Relaxed structures from a DFT study of an adlayer of Cp on Sc/Si-terminated ScSi(010) (axes c < a < b)

They can include metastable forms and reference structures, such as a clean host or a free molecule. Learned potentials proposed many of the starting structures, and made any amorphous part.

A slab (C25H25Sc44Si44), relaxed in rev-vdW-DF2 with the first 44 atoms held:
138
Lattice="13.552 0 0 -4.034 11.804 0 0 0 27.5" pbc="T T F"
Sc 0.741 0.536 6
Sc 8.998 1.61 6
Sc 3.703 2.683 6
Sc 11.96 3.756 6
Sc 6.666 4.829 6
Sc 1.371 5.902 6
Sc 9.628 6.975 6
Sc 4.334 8.048 6
Sc -0.961 9.121 6
Sc 7.296 10.194 6
Sc 2.001 11.267 6
Si 3.388 0 6.562
Si 11.645 1.073 6.562
Si 6.35 2.146 6.562
Si 1.056 3.219 6.562
Si 9.313 4.292 6.562
Si 4.018 5.365 6.562
Si -1.276 6.439 6.562
Si 6.981 7.512 6.562
Si 1.686 8.585 6.562
Si 9.943 9.658 6.562
Si 4.649 10.731 6.562
Si 10.164 0 8.182
Si 4.869 1.073 8.182
Si -0.425 2.146 8.182
Si 7.832 3.219 8.182
Si 2.537 4.292 8.182
Si 10.794 5.365 8.182
Si 5.5 6.439 8.182
Si 0.205 7.512 8.182
Si 8.462 8.585 8.182
Si 3.167 9.658 8.182
Si -2.127 10.731 8.182
Sc 7.517 0.536 8.744
Sc 2.222 1.61 8.744
Sc 10.479 2.683 8.744
Sc 5.184 3.756 8.744
Sc -0.11 4.829 8.744
Sc 8.147 5.902 8.744
Sc 2.852 6.975 8.744
Sc -2.442 8.048 8.744
Sc 5.815 9.121 8.744
Sc 0.52 10.194 8.744
Sc 8.777 11.267 8.744
Sc 10.179 0.014 10.923
Sc 2.524 4.284 10.945
Sc 5.51 6.43 10.904
Sc 0.184 7.514 10.923
Sc 3.17 9.666 10.894
Sc 4.873 1.078 10.956
Sc -0.42 2.15 10.955
Sc 7.822 3.222 10.985
Sc 10.772 5.371 10.965
Sc 8.482 8.583 10.954
Sc -2.109 10.739 10.979
Si 2.828 6.963 11.434
Si 5.845 9.138 11.439
Si 7.536 0.533 11.499
Si 2.221 1.623 11.521
Si 10.467 2.688 11.529
Si 5.175 3.771 11.505
Si -0.122 4.822 11.511
Si -2.451 8.059 11.548
Si 0.529 10.18 11.504
Si 8.805 11.27 11.525
Si 8.137 5.905 11.552
Si 4.34 8.043 12.901
Si 0.777 0.564 13.135
Si 3.684 2.735 13.096
Si 11.95 3.755 13.115
Si 6.623 4.833 13.148
Si 1.358 5.93 13.082
Si 9.599 6.993 13.146
Si 7.294 10.199 13.098
Si 2.037 11.241 13.081
Si 8.998 1.566 13.153
Si -0.922 9.114 13.167
Sc 11.666 1.069 13.591
Sc -1.287 6.431 13.6
Sc 1.796 8.566 13.639
Sc 4.648 10.623 13.64
Sc 3.477 0.01 13.704
Sc 3.995 5.486 13.664
Sc 6.869 7.554 13.673
Sc 6.307 2.09 13.75
Sc 1.057 3.284 14.005
Sc 9.288 4.281 13.966
Sc 9.925 9.675 13.977
H 3.286 1.116 15.692
H 5.274 2.761 15.828
C 4.298 0.757 15.914
C 3.138 7.815 15.922
C 3.584 9.161 15.851
C 5.002 9.15 15.911
H 2.951 10.045 15.941
C 5.397 1.683 16.013
C 4.277 6.97 16.022
C 5.434 7.8 16.016
H 5.634 10.032 16.05
H 13.125 0.126 16.128
C 0.111 4.258 16.132
H -0.721 4.961 16.113
C 8.549 5.289 16.144
H 2.099 7.511 16.076
C -2.722 10.525 16.133
C 9.462 10.909 16.131
H 9.1 1.993 16.24
C 0.018 2.844 16.248
C 9.146 3.077 16.214
H 6.991 3.712 16.195
C 10.323 3.85 16.244
C 8.044 3.967 16.152
C 1.482 4.598 16.176
C 9.965 5.219 16.199
H 1.879 5.604 16.159
H 7.939 6.185 16.164
C -2.66 9.112 16.243
C 8.685 9.734 16.231
H -1.872 11.196 16.163
H 12.664 2.25 16.349
C 2.235 3.408 16.315
H 11.325 3.468 16.333
H 4.274 5.913 16.316
H 10.649 6.062 16.283
H 6.431 7.48 16.328
H -1.748 8.522 16.313
C 9.565 8.628 16.298
H 7.604 9.692 16.299
C 1.327 2.325 16.366
H 3.312 3.337 16.437
H 9.272 7.597 16.434
H 1.562 1.289 16.569
C 0.607 11.414 16.676
C 6.383 1.084 16.834
H -0.012 10.534 16.845
H 7.304 1.547 17.174
C 1.885 11.62 17.224
H 2.416 10.924 17.87

A slab (C25H25Sc44Si44), relaxed in rev-vdW-DF2 with the first 44 atoms held:
138
Lattice="13.552 0 0 -4.034 11.804 0 0 0 27.5" pbc="T T F"
Sc 0.741 0.536 6
Sc 8.998 1.61 6
Sc 3.703 2.683 6
Sc 11.96 3.756 6
Sc 6.666 4.829 6
Sc 1.371 5.902 6
Sc 9.628 6.975 6
Sc 4.334 8.048 6
Sc -0.961 9.121 6
Sc 7.296 10.194 6
Sc 2.001 11.267 6
Si 3.388 0 6.562
Si 11.645 1.073 6.562
Si 6.35 2.146 6.562
Si 1.056 3.219 6.562
Si 9.313 4.292 6.562
Si 4.018 5.365 6.562
Si -1.276 6.439 6.562
Si 6.981 7.512 6.562
Si 1.686 8.585 6.562
Si 9.943 9.658 6.562
Si 4.649 10.731 6.562
Si 10.164 0 8.182
Si 4.869 1.073 8.182
Si -0.425 2.146 8.182
Si 7.832 3.219 8.182
Si 2.537 4.292 8.182
Si 10.794 5.365 8.182
Si 5.5 6.439 8.182
Si 0.205 7.512 8.182
Si 8.462 8.585 8.182
Si 3.167 9.658 8.182
Si -2.127 10.731 8.182
Sc 7.517 0.536 8.744
Sc 2.222 1.61 8.744
Sc 10.479 2.683 8.744
Sc 5.184 3.756 8.744
Sc -0.11 4.829 8.744
Sc 8.147 5.902 8.744
Sc 2.852 6.975 8.744
Sc -2.442 8.048 8.744
Sc 5.815 9.121 8.744
Sc 0.52 10.194 8.744
Sc 8.777 11.267 8.744
Sc 4.856 1.08 10.906
Sc 7.846 3.225 10.939
Sc 0.191 7.499 10.924
Sc 3.166 9.65 10.896
Sc 6.15 11.799 10.922
Sc -0.405 2.142 10.962
Sc 2.543 4.293 10.98
Sc 10.791 5.362 10.96
Sc 5.499 6.433 10.954
Sc 8.447 8.577 10.979
Sc -2.145 10.735 10.958
Si 7.538 0.547 11.434
Si 0.492 10.178 11.44
Si 2.23 1.613 11.544
Si 10.491 2.688 11.51
Si 5.188 3.74 11.494
Si -0.097 4.825 11.531
Si 8.154 5.892 11.527
Si 2.837 6.981 11.504
Si -2.472 8.044 11.528
Si 5.809 9.13 11.513
Si 8.784 11.255 11.548
Si 1.994 11.272 12.906
Si 0.771 0.532 13.134
Si 9.009 1.578 13.08
Si 3.738 2.688 13.144
Si 11.97 3.755 13.116
Si 6.681 4.768 13.071
Si 4.296 8.08 13.089
Si -0.955 9.116 13.094
Si 1.371 5.947 13.154
Si 9.593 6.955 13.157
Si 7.261 10.196 13.174
Sc 11.66 1.077 13.595
Sc -1.291 6.443 13.596
Sc 1.684 8.694 13.647
Sc 4.548 10.749 13.638
Sc 6.368 2.031 13.664
Sc 4.06 5.433 13.743
Sc 6.879 7.483 13.727
Sc -0.544 11.764 13.683
Sc 1.08 3.231 13.985
Sc 9.307 4.218 13.996
Sc 9.964 9.653 13.977
H 6.479 5.398 15.665
C 5.793 6.203 15.876
C 2.374 10.203 15.933
C 4.906 0.14 15.975
C 6.222 0.688 15.971
C 0.993 10.528 15.952
C 3.111 11.414 15.953
H 2.805 9.211 16.055
H 0.188 9.809 16.092
C -2.476 10.348 16.124
H 4.19 11.505 16.127
H 13.48 0.066 16.245
H 4.012 0.717 16.229
H 6.464 1.72 16.242
H 8.989 1.76 16.158
C 1.505 2.117 16.229
C 0.16 2.56 16.229
C 9.142 2.833 16.183
H 11.357 3.003 16.153
H 3.424 3.22 16.242
C 2.338 3.255 16.217
C 10.392 3.485 16.175
C 0.164 3.979 16.222
C 1.509 4.408 16.213
H 1.831 5.444 16.227
C 4.415 6.033 16.171
C 6.134 7.546 16.168
H 7.149 7.948 16.213
H -1.663 8.263 16.187
C -2.524 8.93 16.169
C 9.746 10.833 16.204
H -1.573 10.95 16.173
H 1.831 1.087 16.296
H 12.843 1.917 16.349
C 8.134 3.823 16.264
H -0.706 4.625 16.278
C 10.164 4.884 16.26
H 3.939 5.062 16.305
C 8.766 5.089 16.323
H 9.321 7.527 16.331
C 9.671 8.547 16.259
C 8.879 9.725 16.28
H 7.065 3.656 16.379
H 10.92 5.663 16.37
H 7.799 9.791 16.366
H 8.256 6.025 16.503
C 3.931 7.261 16.697
C 4.979 8.19 16.683
H 4.933 9.221 17.033
H 2.928 7.423 17.089

A slab (C30H30Sc44Si44), relaxed in rev-vdW-DF2 with the first 44 atoms held:
148
Lattice="13.552 0 0 -4.034 11.804 0 0 0 27.5" pbc="T T F"
Sc 0.741 0.536 6
Sc 8.998 1.61 6
Sc 3.703 2.683 6
Sc 11.96 3.756 6
Sc 6.666 4.829 6
Sc 1.371 5.902 6
Sc 9.628 6.975 6
Sc 4.334 8.048 6
Sc -0.961 9.121 6
Sc 7.296 10.194 6
Sc 2.001 11.267 6
Si 3.388 0 6.562
Si 11.645 1.073 6.562
Si 6.35 2.146 6.562
Si 1.056 3.219 6.562
Si 9.313 4.292 6.562
Si 4.018 5.365 6.562
Si -1.276 6.439 6.562
Si 6.981 7.512 6.562
Si 1.686 8.585 6.562
Si 9.943 9.658 6.562
Si 4.649 10.731 6.562
Si 10.164 0 8.182
Si 4.869 1.073 8.182
Si -0.425 2.146 8.182
Si 7.832 3.219 8.182
Si 2.537 4.292 8.182
Si 10.794 5.365 8.182
Si 5.5 6.439 8.182
Si 0.205 7.512 8.182
Si 8.462 8.585 8.182
Si 3.167 9.658 8.182
Si -2.127 10.731 8.182
Sc 7.517 0.536 8.744
Sc 2.222 1.61 8.744
Sc 10.479 2.683 8.744
Sc 5.184 3.756 8.744
Sc -0.11 4.829 8.744
Sc 8.147 5.902 8.744
Sc 2.852 6.975 8.744
Sc -2.442 8.048 8.744
Sc 5.815 9.121 8.744
Sc 0.52 10.194 8.744
Sc 8.777 11.267 8.744
Sc 7.85 3.233 10.948
Sc 0.189 7.515 10.94
Sc 8.459 8.589 10.939
Sc 3.169 9.662 10.906
Sc -2.113 10.737 10.945
Sc 6.162 11.802 10.935
Sc 4.891 1.077 10.952
Sc -0.398 2.157 10.971
Sc 2.531 4.292 10.956
Sc 10.78 5.359 10.972
Sc 5.484 6.435 10.957
Si 7.548 0.542 11.468
Si 2.248 1.606 11.508
Si 10.508 2.677 11.499
Si 5.186 3.755 11.485
Si -0.125 4.837 11.537
Si 8.135 5.918 11.515
Si 2.833 6.981 11.472
Si -2.455 8.043 11.504
Si 5.82 9.115 11.497
Si 0.521 10.206 11.513
Si 8.802 11.284 11.527
Si 0.806 0.556 13.118
Si 9.05 1.587 13.063
Si 3.742 2.659 13.08
Si 11.944 3.732 13.115
Si 6.635 4.835 13.074
Si 1.368 5.937 13.092
Si 9.603 6.987 13.114
Si 4.284 8.055 13.084
Si -0.978 9.118 13.079
Si 7.312 10.178 13.078
Si 2.065 11.282 13.083
Sc 1.665 8.617 13.595
Sc 9.948 9.675 13.623
Sc 4.681 10.719 13.573
Sc 6.421 2.178 13.747
Sc 1.106 3.281 13.767
Sc 9.257 4.283 13.759
Sc 3.968 5.359 13.789
Sc -1.293 6.473 13.917
Sc 6.909 7.508 13.9
Sc 11.698 1.011 13.983
Sc -0.543 11.755 13.961
H 7.539 1.36 15.531
H 2.297 2.592 15.532
H 9.531 2.943 15.548
H 4.422 4.035 15.606
H -0.65 4.145 15.92
H 4.418 7.026 15.915
H 0.814 9.545 15.921
C 12.77 0.048 16.037
C 7.433 2.366 15.983
C 8.586 3.255 16.018
C 2.275 3.576 16.029
C 3.473 4.41 16.039
H 10.355 5.029 15.971
C -0.962 5.176 15.989
C 11.249 5.647 15.984
C 5.492 7.195 15.95
C 6.089 8.475 16.041
C 0.273 10.492 15.97
H 9.566 11.146 15.987
H 5.994 0.122 16.091
C 12.892 1.462 16.114
H 0.271 2.018 16.123
H 6.381 5.141 16.084
C 6.511 6.218 16.052
H 5.523 9.403 16.105
C -1.131 10.674 16.134
C 0.889 11.756 16.091
C -0.105 6.281 16.165
C 7.743 6.896 16.186
C -2.269 7.054 16.179
C 7.491 8.289 16.19
H -1.882 9.888 16.183
H 6.947 10.551 16.218
C 7.369 11.538 16.186
C 2.669 0.248 16.34
C 3.915 0.917 16.304
C 11.6 2.002 16.327
H 0.977 6.235 16.253
H 8.708 6.428 16.319
C -0.914 7.433 16.29
H 10.421 7.707 16.295
C 10.678 0.93 16.358
H 8.238 9.059 16.372
H 4.064 1.976 16.475
H 11.367 3.04 16.526
H -0.558 8.417 16.545
H 1.714 0.701 16.573
H 9.614 1.01 16.56
C 6.689 2.611 17.169
C 1.591 3.819 17.243
C 8.509 3.982 17.227
C 3.452 5.133 17.264
H 5.794 2.092 17.493
H 0.669 3.353 17.582
H 9.234 4.701 17.604
H 4.229 5.8 17.626
C 7.33 3.62 17.9
C 2.292 4.796 17.971
H 6.974 4.052 18.834
H 1.981 5.217 18.926

A slab (C30H30Sc44Si44), relaxed in rev-vdW-DF2 with the first 44 atoms held:
148
Lattice="13.552 0 0 -4.034 11.804 0 0 0 27.5" pbc="T T F"
Sc 0.741 0.536 6
Sc 8.998 1.61 6
Sc 3.703 2.683 6
Sc 11.96 3.756 6
Sc 6.666 4.829 6
Sc 1.371 5.902 6
Sc 9.628 6.975 6
Sc 4.334 8.048 6
Sc -0.961 9.121 6
Sc 7.296 10.194 6
Sc 2.001 11.267 6
Si 3.388 0 6.562
Si 11.645 1.073 6.562
Si 6.35 2.146 6.562
Si 1.056 3.219 6.562
Si 9.313 4.292 6.562
Si 4.018 5.365 6.562
Si -1.276 6.439 6.562
Si 6.981 7.512 6.562
Si 1.686 8.585 6.562
Si 9.943 9.658 6.562
Si 4.649 10.731 6.562
Si 10.164 0 8.182
Si 4.869 1.073 8.182
Si -0.425 2.146 8.182
Si 7.832 3.219 8.182
Si 2.537 4.292 8.182
Si 10.794 5.365 8.182
Si 5.5 6.439 8.182
Si 0.205 7.512 8.182
Si 8.462 8.585 8.182
Si 3.167 9.658 8.182
Si -2.127 10.731 8.182
Sc 7.517 0.536 8.744
Sc 2.222 1.61 8.744
Sc 10.479 2.683 8.744
Sc 5.184 3.756 8.744
Sc -0.11 4.829 8.744
Sc 8.147 5.902 8.744
Sc 2.852 6.975 8.744
Sc -2.442 8.048 8.744
Sc 5.815 9.121 8.744
Sc 0.52 10.194 8.744
Sc 8.777 11.267 8.744
Sc 7.841 3.216 10.938
Sc 2.524 4.29 10.926
Sc 5.508 6.438 10.925
Sc 8.468 8.576 10.946
Sc 3.159 9.661 10.937
Sc 4.861 1.07 10.95
Sc -0.434 2.142 10.957
Sc 10.791 5.349 10.973
Sc 0.202 7.508 10.966
Sc -2.132 10.726 10.953
Sc 6.131 11.795 10.955
Si 7.52 0.536 11.477
Si 2.221 1.603 11.514
Si 10.481 2.666 11.519
Si 5.172 3.749 11.462
Si -0.126 4.828 11.543
Si 8.162 5.91 11.508
Si 2.844 6.969 11.467
Si -2.438 8.032 11.525
Si 5.829 9.121 11.478
Si 0.499 10.19 11.508
Si 8.767 11.264 11.524
Si 6.66 4.81 13.016
Si 4.341 8.049 13.002
Si 1.983 11.305 13.03
Si 0.741 0.534 13.102
Si 9.006 1.563 13.082
Si 3.703 2.714 13.124
Si 11.924 3.72 13.135
Si 1.413 5.912 13.132
Si 9.631 6.963 13.13
Si -0.96 9.113 13.119
Si 7.284 10.148 13.096
Sc 1.04 3.219 13.599
Sc 4.071 5.4 13.602
Sc 9.939 9.66 13.631
Sc 6.362 2.195 13.737
Sc 9.239 4.258 13.766
Sc 1.715 8.616 13.762
Sc 4.627 10.685 13.768
Sc 3.386 0.017 13.95
Sc 6.912 7.441 13.92
Sc 11.642 0.993 13.996
Sc -1.233 6.42 13.957
H 3.207 8.083 15.235
H 3.032 10.998 15.205
H 7.411 1.434 15.54
H 9.464 2.908 15.548
H 6.621 4.877 15.905
C 2.867 8.865 15.946
C 3.4 10.241 15.931
C 7.338 2.447 15.986
C 6.671 5.956 15.972
H 4.508 6.541 16.021
C 5.562 6.833 15.969
C 12.62 0 16.082
C 4.633 0.349 16.088
H 5.679 0.616 16.127
C 8.553 3.24 16.064
H -0.503 4.114 16.082
H 10.514 5.009 16.125
C -0.805 5.157 16.094
C 11.406 5.629 16.106
C 7.837 6.734 16.131
H 0.769 9.949 16.141
H 6.792 10.475 16.125
C 0.123 10.822 16.103
H 9.419 11.103 16.056
C 7.213 11.47 16.146
C 2.36 0.431 16.243
C 3.523 1.225 16.184
C 12.719 1.416 16.208
H 3.565 2.31 16.239
C 0.049 6.276 16.19
H 1.134 6.251 16.232
H 8.846 6.355 16.214
C -2.111 7.045 16.222
C 6.038 8.162 16.165
C -1.29 10.871 16.188
C 10.504 0.855 16.308
H 0.074 2.01 16.299
C -0.753 7.44 16.265
H 10.576 7.697 16.318
C 7.448 8.094 16.259
H 5.406 9.034 16.309
H -1.954 10.013 16.303
H 1.357 0.79 16.385
C 11.416 1.937 16.355
H -0.383 8.445 16.414
H 9.431 0.914 16.454
H 8.117 8.923 16.484
H 11.182 2.972 16.568
C 6.609 2.701 17.187
C 8.537 3.916 17.3
C 2.784 8.486 17.307
C 3.461 10.655 17.286
H 5.662 2.253 17.477
H 3.65 11.676 17.621
H 9.306 4.575 17.698
H 2.575 7.477 17.666
C 7.331 3.615 17.962
C 3.119 9.58 18.12
H 7.009 4.037 18.913
H 3.11 9.594 19.208

A slab (C30H30Sc44Si44), relaxed in rev-vdW-DF2 with the first 44 atoms held:
148
Lattice="13.552 0 0 -4.034 11.804 0 0 0 27.5" pbc="T T F"
Sc 0.741 0.536 6
Sc 8.998 1.61 6
Sc 3.703 2.683 6
Sc 11.96 3.756 6
Sc 6.666 4.829 6
Sc 1.371 5.902 6
Sc 9.628 6.975 6
Sc 4.334 8.048 6
Sc -0.961 9.121 6
Sc 7.296 10.194 6
Sc 2.001 11.267 6
Si 3.388 0 6.562
Si 11.645 1.073 6.562
Si 6.35 2.146 6.562
Si 1.056 3.219 6.562
Si 9.313 4.292 6.562
Si 4.018 5.365 6.562
Si -1.276 6.439 6.562
Si 6.981 7.512 6.562
Si 1.686 8.585 6.562
Si 9.943 9.658 6.562
Si 4.649 10.731 6.562
Si 10.164 0 8.182
Si 4.869 1.073 8.182
Si -0.425 2.146 8.182
Si 7.832 3.219 8.182
Si 2.537 4.292 8.182
Si 10.794 5.365 8.182
Si 5.5 6.439 8.182
Si 0.205 7.512 8.182
Si 8.462 8.585 8.182
Si 3.167 9.658 8.182
Si -2.127 10.731 8.182
Sc 7.517 0.536 8.744
Sc 2.222 1.61 8.744
Sc 10.479 2.683 8.744
Sc 5.184 3.756 8.744
Sc -0.11 4.829 8.744
Sc 8.147 5.902 8.744
Sc 2.852 6.975 8.744
Sc -2.442 8.048 8.744
Sc 5.815 9.121 8.744
Sc 0.52 10.194 8.744
Sc 8.777 11.267 8.744
Sc 10.177 0.004 10.913
Sc 4.859 1.08 10.903
Sc 7.85 3.223 10.935
Sc 3.138 9.64 10.916
Sc -2.152 10.735 10.946
Sc -0.403 2.145 10.958
Sc 2.55 4.295 10.97
Sc 10.808 5.377 10.97
Sc 5.495 6.446 10.964
Sc 0.186 7.502 10.96
Sc 8.431 8.576 10.982
Si 7.529 0.537 11.433
Si 2.232 1.612 11.542
Si 10.503 2.7 11.514
Si 5.202 3.754 11.488
Si -0.09 4.826 11.519
Si 8.155 5.887 11.505
Si 2.835 6.979 11.516
Si -2.472 8.058 11.539
Si 5.779 9.14 11.512
Si 0.476 10.182 11.454
Si 8.771 11.259 11.522
Si 1.985 11.258 12.919
Si 0.754 0.503 13.102
Si 9.013 1.579 13.054
Si 3.754 2.699 13.104
Si 12.005 3.783 13.116
Si 6.696 4.78 13.083
Si 1.39 5.886 13.109
Si 9.598 6.942 13.112
Si 4.264 8.085 13.123
Si -0.992 9.166 13.099
Si 7.231 10.223 13.142
Sc 11.665 1.101 13.606
Sc 3.491 0.012 13.691
Sc 6.38 2.035 13.656
Sc 6.902 7.513 13.712
Sc 4.534 10.771 13.65
Sc 4.091 5.414 13.777
Sc -1.248 6.514 13.781
Sc 1.593 8.645 13.832
Sc 1.107 3.157 13.98
Sc 9.328 4.202 13.959
Sc 9.882 9.664 13.962
H -0.191 5.706 15.539
H 1.896 7.196 15.613
H 7.042 6.286 15.654
C 5.027 0.447 15.944
H 2.211 0.831 15.907
C 6.353 0.963 15.93
H 5.073 4.622 15.935
C 6.028 6.652 15.865
H 10.537 7.304 15.948
H 7.965 8.041 15.947
C 2.444 10.47 15.927
C 1.069 10.838 15.935
C 3.212 11.654 15.92
C 1.751 1.811 15.995
H 11.221 2.524 15.974
C 10.374 3.206 16.019
C 10.169 8.316 16.021
C 8.811 8.717 15.968
H -0.42 1.278 16.12
H 8.662 1.821 16.15
C 0.352 2.047 16.1
C 9.02 2.838 16.138
C 10.447 4.62 16.113
H 11.354 5.21 16.116
C 4.957 5.706 16.074
C -0.237 6.679 16.06
C 0.963 7.506 16.114
H 2.861 9.471 16.068
H 0.243 10.149 16.087
H 4.294 11.702 16.097
H 4.154 1.044 16.2
H 6.607 1.985 16.224
C 2.417 3.046 16.163
H 3.493 3.192 16.18
C 8.754 10.114 16.211
C 0.167 3.426 16.334
C 8.248 4.014 16.302
C 9.135 5.116 16.304
C -2.598 9.458 16.268
H 7.848 10.711 16.294
C 1.436 4.045 16.357
H -1.526 9.449 16.427
C -3.473 10.565 16.393
H 7.177 4.075 16.479
H 1.605 5.098 16.535
H 8.873 6.146 16.51
H -0.773 3.915 16.55
C 5.673 7.843 16.559
H 6.263 8.751 16.657
H -3.186 11.561 16.693
C 3.99 6.336 16.887
C 4.418 7.65 17.151
H 3.102 5.877 17.308
C -0.907 6.847 17.3
C 0.958 8.147 17.375
H -1.825 6.365 17.628
H 3.889 8.379 17.761
H 1.711 8.828 17.761
C -0.197 7.773 18.075
H -0.494 8.137 19.058

A slab (C30H30Sc44Si44), relaxed in rev-vdW-DF2 with the first 44 atoms held:
148
Lattice="13.552 0 0 -4.034 11.804 0 0 0 27.5" pbc="T T F"
Sc 0.741 0.536 6
Sc 8.998 1.61 6
Sc 3.703 2.683 6
Sc 11.96 3.756 6
Sc 6.666 4.829 6
Sc 1.371 5.902 6
Sc 9.628 6.975 6
Sc 4.334 8.048 6
Sc -0.961 9.121 6
Sc 7.296 10.194 6
Sc 2.001 11.267 6
Si 3.388 0 6.562
Si 11.645 1.073 6.562
Si 6.35 2.146 6.562
Si 1.056 3.219 6.562
Si 9.313 4.292 6.562
Si 4.018 5.365 6.562
Si -1.276 6.439 6.562
Si 6.981 7.512 6.562
Si 1.686 8.585 6.562
Si 9.943 9.658 6.562
Si 4.649 10.731 6.562
Si 10.164 0 8.182
Si 4.869 1.073 8.182
Si -0.425 2.146 8.182
Si 7.832 3.219 8.182
Si 2.537 4.292 8.182
Si 10.794 5.365 8.182
Si 5.5 6.439 8.182
Si 0.205 7.512 8.182
Si 8.462 8.585 8.182
Si 3.167 9.658 8.182
Si -2.127 10.731 8.182
Sc 7.517 0.536 8.744
Sc 2.222 1.61 8.744
Sc 10.479 2.683 8.744
Sc 5.184 3.756 8.744
Sc -0.11 4.829 8.744
Sc 8.147 5.902 8.744
Sc 2.852 6.975 8.744
Sc -2.442 8.048 8.744
Sc 5.815 9.121 8.744
Sc 0.52 10.194 8.744
Sc 8.777 11.267 8.744
Sc 7.845 3.226 10.941
Sc 2.526 4.294 10.92
Sc 5.52 6.442 10.926
Sc 3.165 9.66 10.936
Sc -2.123 10.731 10.949
Sc 4.867 1.079 10.952
Sc -0.428 2.149 10.954
Sc 10.796 5.358 10.969
Sc 0.218 7.521 10.967
Sc 8.473 8.582 10.952
Sc 6.132 11.799 10.954
Si 7.521 0.544 11.473
Si 2.227 1.611 11.499
Si 10.487 2.675 11.514
Si 5.182 3.759 11.464
Si -0.121 4.839 11.538
Si 8.165 5.917 11.519
Si 2.857 6.97 11.471
Si -2.421 8.043 11.52
Si 5.835 9.123 11.485
Si 0.51 10.201 11.52
Si 8.768 11.266 11.527
Si 6.659 4.824 13.04
Si 4.364 8.025 13.018
Si 1.995 11.313 13.05
Si 0.759 0.54 13.079
Si 9.017 1.577 13.075
Si 3.704 2.721 13.114
Si 11.929 3.739 13.127
Si 1.413 5.921 13.125
Si 9.655 6.974 13.113
Si -0.945 9.12 13.125
Si 7.271 10.166 13.116
Sc 1.041 3.22 13.6
Sc 4.053 5.382 13.582
Sc 9.941 9.667 13.628
Sc 6.373 2.193 13.749
Sc 4.558 10.697 13.685
Sc 9.244 4.264 13.77
Sc 1.789 8.649 13.796
Sc 3.386 0.057 13.917
Sc 11.684 1.024 13.971
Sc -1.217 6.434 13.964
Sc 6.966 7.479 13.973
H 4.647 9.322 15.313
H 7.515 1.418 15.507
H 9.553 2.914 15.539
H 2.868 7.519 15.613
C 3.683 9.614 15.771
H 6.652 4.939 15.945
H 9.644 11.238 15.946
C 12.827 0.109 16.015
C 4.757 0.334 15.98
H 5.822 0.528 15.969
C 7.434 2.42 15.976
C 6.818 6.006 16.03
H 9.036 6.171 15.978
C 8.073 6.654 16.044
H 0.766 9.927 15.97
C 0.174 10.834 15.986
C 12.893 1.53 16.099
H 0.243 2.14 16.127
C 8.637 3.232 16.058
H -0.367 4.164 16.094
C -0.718 5.191 16.097
C 11.476 5.606 16.123
C 2.801 8.507 16.095
H 7.064 10.529 16.147
C 3.702 1.26 16.168
H 3.8 2.34 16.245
H 10.615 4.945 16.153
C 0.089 6.344 16.186
H 1.172 6.35 16.232
C -2.1 7.02 16.237
C 5.821 6.989 16.219
C -1.224 10.95 16.172
C 7.44 11.542 16.16
C 2.505 0.527 16.286
C 10.705 0.91 16.337
C 11.586 2.016 16.315
C -0.762 7.473 16.266
H 10.566 7.64 16.345
C 7.858 8.041 16.256
H -1.921 10.124 16.314
H 4.756 6.817 16.364
C 6.464 8.243 16.382
H -0.445 8.497 16.404
H 8.623 8.8 16.428
H 1.54 0.937 16.53
H 9.639 0.964 16.526
H 11.327 3.046 16.519
H 5.969 9.15 16.708
C 3.606 10.519 16.878
H 4.158 11.45 16.993
C 6.71 2.64 17.186
C 8.616 3.887 17.307
C 2.228 8.761 17.354
H 5.781 2.159 17.478
H 9.371 4.561 17.708
C 2.705 10.009 17.815
H 1.513 8.128 17.875
C 7.421 3.554 17.971
H 2.399 10.504 18.735
H 7.099 3.953 18.931
